Relaxed structures: R-3m MgAl2Se4(0001) on P63/mmc K3Sb(0001)

7 cells of MgAl2Se4(0001) on 3 of K3Sb(0001), with [5-4-10] along [1-100]; the film is strained by +1.9% and +1.9% in the plane and −0.8% along its normal. The learned potential PET-MAD placed the film on the substrate, for up to three pairs of terminations. DFT then relaxed up to 6 Å on each side of the interface, with the rest of the substrate held and the rest of the film rigid, and the same atoms of each slab alone.

The interface (28 Al, 45 K, 14 Mg, 15 Sb and 56 Se atoms), relaxed in r2SCAN+rVV10:
158
Lattice="0 10.4444 0 -9.0451 -5.2222 0 0 0 64" pbc="T T F"
K -9.042 -1.74 6.975
K -6.027 3.482 6.975
K -3.012 8.704 6.975
Sb -6.022 -3.476 8.707
Sb -9.037 1.746 8.707
Sb -3.007 1.746 8.707
K -6.026 -0.003 8.761
K -9.041 5.22 8.761
K -3.011 5.22 8.761
K -3.024 -1.745 10.544
K -6.039 3.477 10.544
K -0.009 3.477 10.544
K -6.03 -3.482 12.318
K -3.015 1.741 12.318
K 0 6.963 12.318
Sb -3.015 -1.741 14.104
K -6.03 0 14.104
K 0 0 14.104
Sb -6.03 3.482 14.104
Sb 0 3.482 14.104
K -3.015 5.222 14.104
K -6.03 -3.482 15.889
K -3.015 1.741 15.889
K 0 6.963 15.889
K -3.015 -1.741 17.665
K -6.03 3.482 17.665
K 0 3.482 17.665
Sb -6.03 -3.482 19.45
K -6.03 0 19.45
K 0 0 19.45
Sb -3.015 1.741 19.45
K -3.015 5.222 19.45
Sb 0 6.963 19.45
K -3.015 -1.741 21.235
K -6.03 3.482 21.235
K 0 3.482 21.235
K -6.03 -3.482 23.011
K -3.015 1.741 23.011
K 0 6.963 23.011
Sb -3.015 -1.741 24.796
K -6.03 0 24.796
K 0 0 24.796
Sb -6.03 3.482 24.796
Sb 0 3.482 24.796
K -3.015 5.222 24.796
K -6.03 -3.482 26.582
K -3.015 1.741 26.582
K 0 6.963 26.582
K -2.767 8.547 28.447
K -0.252 3.334 28.459
K -6.025 3.758 28.46
K -6.032 -0.016 29.032
Sb -6.028 -3.393 30.105
Sb -8.973 1.676 30.11
Sb -3.097 1.669 30.105
K -9.035 5.208 30.865
K -3.024 5.196 30.894
K -3.688 -1.379 31.938
K -8.332 -1.336 31.96
K -6.026 2.591 31.958
Se -6.495 -2.317 34.808
Se -3.923 0.637 34.81
Se -7.763 1.385 34.807
Se -1.323 3.631 34.791
Se -5.198 4.381 34.797
Se -2.613 7.362 34.792
Se -0.029 10.346 34.781
Al -8.647 -3.08 35.828
Al -2.174 -0.838 35.828
Al -3.481 2.89 35.814
Al -7.354 3.644 35.828
Al -0.883 5.871 35.813
Al -4.765 6.635 35.813
Al -6.06 -0.094 35.867
Se -8.648 -3.098 38.115
Se -2.182 -0.858 38.115
Se -6.061 -0.111 38.149
Se -3.474 2.872 38.104
Se -7.355 3.621 38.115
Se -0.893 5.86 38.104
Se -4.771 6.602 38.103
Mg -6.492 -2.349 39.532
Mg -3.908 0.635 39.532
Mg -7.784 1.381 39.532
Mg -1.324 3.619 39.532
Mg -5.2 4.365 39.532
Mg -2.616 7.349 39.532
Mg -0.031 10.333 39.532
Se -4.338 -1.603 40.943
Se -8.214 -0.857 40.943
Se -1.754 1.381 40.943
Se -5.63 2.127 40.943
Se -3.046 5.111 40.943
Se -6.922 5.857 40.943
Se -0.462 8.095 40.943
Al -4.339 -1.602 43.233
Al -8.215 -0.856 43.233
Al -1.755 1.382 43.233
Al -5.631 2.128 43.233
Al -3.047 5.112 43.233
Al -6.923 5.859 43.233
Al -0.462 8.097 43.233
Se -6.493 -2.349 44.254
Se -3.908 0.636 44.254
Se -7.785 1.382 44.254
Se -1.324 3.62 44.254
Se -5.2 4.366 44.254
Se -2.616 7.35 44.254
Se -0.032 10.334 44.254
Se -4.338 -1.602 47.566
Se -8.215 -0.856 47.566
Se -1.754 1.382 47.566
Se -5.631 2.128 47.566
Se -3.046 5.112 47.566
Se -6.923 5.858 47.566
Se -0.462 8.097 47.566
Al -6.492 -2.348 48.588
Al -3.908 0.636 48.588
Al -7.784 1.382 48.588
Al -1.323 3.62 48.588
Al -5.2 4.366 48.588
Al -2.615 7.351 48.588
Al -0.031 10.335 48.588
Se -6.493 -2.35 50.878
Se -3.908 0.634 50.878
Se -7.785 1.38 50.878
Se -1.324 3.619 50.878
Se -5.2 4.365 50.878
Se -2.616 7.349 50.878
Se -0.032 10.333 50.878
Mg -4.339 -1.603 52.29
Mg -8.215 -0.857 52.29
Mg -1.754 1.381 52.29
Mg -5.631 2.127 52.29
Mg -3.046 5.111 52.29
Mg -6.923 5.857 52.29
Mg -0.462 8.095 52.29
Se -8.645 -3.096 53.7
Se -2.184 -0.858 53.7
Se -6.06 -0.112 53.7
Se -3.476 2.872 53.7
Se -7.352 3.618 53.7
Se -0.892 5.856 53.7
Se -4.768 6.602 53.7
Al -8.645 -3.108 55.988
Al -2.184 -0.87 55.988
Al -6.061 -0.123 55.988
Al -3.476 2.861 55.988
Al -7.353 3.607 55.988
Al -0.892 5.845 55.988
Al -4.768 6.591 55.988
Se -4.337 -1.616 57.016
Se -8.213 -0.87 57.016
Se -1.752 1.368 57.016
Se -5.629 2.114 57.016
Se -3.045 5.098 57.016
Se -6.921 5.844 57.016
Se -0.46 8.082 57.016

The strained slab of R-3m MgAl2Se4(0001) alone (28 Al, 14 Mg and 56 Se atoms), relaxed in r2SCAN+rVV10:
98
Lattice="0 10.4444 0 -9.0451 -5.2222 0 0 0 35.84" pbc="T T F"
Se -6.503 -2.346 6.816
Se -3.918 0.638 6.816
Se -7.795 1.384 6.816
Se -1.334 3.622 6.816
Se -5.211 4.368 6.816
Se -2.626 7.352 6.816
Se -0.042 10.336 6.816
Al -8.656 -3.092 7.842
Al -2.195 -0.854 7.842
Al -6.071 -0.108 7.842
Al -3.487 2.876 7.842
Al -7.363 3.622 7.842
Al -0.903 5.86 7.842
Al -4.779 6.606 7.842
Se -8.656 -3.093 10.131
Se -2.195 -0.855 10.131
Se -6.072 -0.109 10.131
Se -3.487 2.875 10.131
Se -7.364 3.622 10.131
Se -0.903 5.859 10.131
Se -4.78 6.606 10.131
Mg -6.502 -2.344 11.54
Mg -3.918 0.64 11.54
Mg -7.794 1.386 11.54
Mg -1.333 3.624 11.54
Mg -5.21 4.37 11.54
Mg -2.626 7.354 11.54
Mg -0.041 10.338 11.54
Se -4.348 -1.598 12.951
Se -8.224 -0.852 12.951
Se -1.764 1.386 12.951
Se -5.64 2.132 12.951
Se -3.056 5.116 12.951
Se -6.932 5.862 12.951
Se -0.471 8.101 12.951
Al -4.349 -1.597 15.241
Al -8.225 -0.851 15.241
Al -1.765 1.387 15.241
Al -5.641 2.134 15.241
Al -3.057 5.118 15.241
Al -6.933 5.864 15.241
Al -0.472 8.102 15.241
Se -6.503 -2.343 16.262
Se -3.918 0.641 16.262
Se -7.795 1.387 16.262
Se -1.334 3.625 16.262
Se -5.21 4.371 16.262
Se -2.626 7.355 16.262
Se -0.042 10.339 16.262
Se -4.348 -1.597 19.574
Se -8.225 -0.851 19.574
Se -1.764 1.387 19.574
Se -5.641 2.133 19.574
Se -3.056 5.117 19.574
Se -6.933 5.863 19.574
Se -0.472 8.102 19.574
Al -6.502 -2.343 20.596
Al -3.917 0.641 20.596
Al -7.794 1.387 20.596
Al -1.333 3.625 20.596
Al -5.21 4.372 20.596
Al -2.625 7.356 20.596
Al -0.041 10.34 20.596
Se -6.503 -2.345 22.886
Se -3.918 0.64 22.886
Se -7.795 1.386 22.886
Se -1.334 3.624 22.886
Se -5.21 4.37 22.886
Se -2.626 7.354 22.886
Se -0.042 10.338 22.886
Mg -4.348 -1.598 24.298
Mg -8.225 -0.852 24.298
Mg -1.764 1.386 24.298
Mg -5.641 2.132 24.298
Mg -3.056 5.116 24.298
Mg -6.933 5.862 24.298
Mg -0.472 8.1 24.298
Se -8.654 -3.091 25.708
Se -2.194 -0.853 25.708
Se -6.07 -0.107 25.708
Se -3.486 2.877 25.708
Se -7.362 3.623 25.708
Se -0.901 5.862 25.708
Se -4.778 6.607 25.708
Al -8.655 -3.103 27.996
Al -2.194 -0.864 27.996
Al -6.07 -0.118 27.996
Al -3.486 2.866 27.996
Al -7.363 3.612 27.996
Al -0.902 5.85 27.996
Al -4.778 6.596 27.996
Se -4.347 -1.611 29.024
Se -8.223 -0.865 29.024
Se -1.762 1.373 29.024
Se -5.639 2.119 29.024
Se -3.055 5.103 29.024
Se -6.931 5.849 29.024
Se -0.47 8.087 29.024
